Relaxed point defects in TiV2C2 (Immm)

Each is one defect in a periodic cell, named by the atoms that it adds and removes. Nearby atoms may have rearranged, and its site needn't be the most stable one. Unless it was free, the lattice is the bulk crystal's, which may come from another functional.

As in place of one C atom (AsC31Ti16V32), relaxed in r2SCAN:
80
Lattice="-5.9924 8.0157 0 -5.9924 -8.0157 0 5.9924 0 9.2009" pbc="T T T"
Ti -5.996 -3.982 0.003
Ti -2.993 -3.982 0.003
Ti -5.996 3.982 0.003
Ti -2.993 3.982 0.003
As -10.487 0 1.444
C -7.49 -4.008 1.523
C -4.494 -3.927 1.527
C -7.454 0 1.52
C -4.494 0 1.526
C -1.535 0 1.52
C -4.494 3.927 1.527
C -7.49 4.008 1.523
V -7.485 -2.009 1.744
V -1.503 -2.009 1.744
V -7.485 2.009 1.744
V -1.503 2.009 1.744
V -4.494 -5.823 1.815
V -4.494 -1.985 1.752
V -4.494 1.985 1.752
V -4.494 5.823 1.815
V -6.012 -3.98 2.879
V -2.977 -3.98 2.879
V -5.986 0 2.873
V -3.003 0 2.873
V -6.012 3.98 2.879
V -2.977 3.98 2.879
V -8.827 0 2.996
V -0.162 0 2.996
C -2.978 -5.989 3.104
C -5.988 -1.992 3.089
C -3 -1.992 3.089
C -0.018 -2.027 3.104
C -5.988 1.992 3.089
C -3 1.992 3.089
C -0.018 2.027 3.104
C -2.978 5.989 3.104
Ti -4.494 -5.964 4.612
Ti -1.492 -5.952 4.607
Ti -1.505 -2.064 4.607
Ti -4.494 -2.02 4.606
Ti -4.494 2.02 4.606
Ti -1.505 2.064 4.607
Ti -4.494 5.964 4.612
Ti -1.492 5.952 4.607
C -3.002 -6.003 6.117
C -5.991 -2.006 6.121
C -2.998 -2.006 6.121
C 0.006 -2.012 6.117
C -5.991 2.006 6.121
C -2.998 2.006 6.121
C 0.006 2.012 6.117
C -3.002 6.003 6.117
V -2.999 -4.002 6.347
V 0.003 -4.014 6.347
V -5.992 0 6.301
V -2.996 0 6.301
V 0.014 0 6.298
V 2.982 0 6.298
V -2.999 4.002 6.347
V 0.003 4.014 6.347
V -1.51 -6.007 7.446
V -1.486 -2.009 7.446
V -1.486 2.009 7.446
V -1.51 6.007 7.446
V -4.494 -2 7.455
V 1.498 -2.005 7.454
V -4.494 2 7.455
V 1.498 2.005 7.454
C -4.494 0 7.642
C -1.437 0 7.611
C 4.434 0 7.611
C -1.498 -4.008 7.683
C 1.498 -4.011 7.689
C 1.498 0 7.652
C -1.498 4.008 7.683
C 1.498 4.011 7.689
Ti -2.815 0 9.063
Ti 5.812 0 9.063
Ti 0.031 0 9.194
Ti 2.965 0 9.194
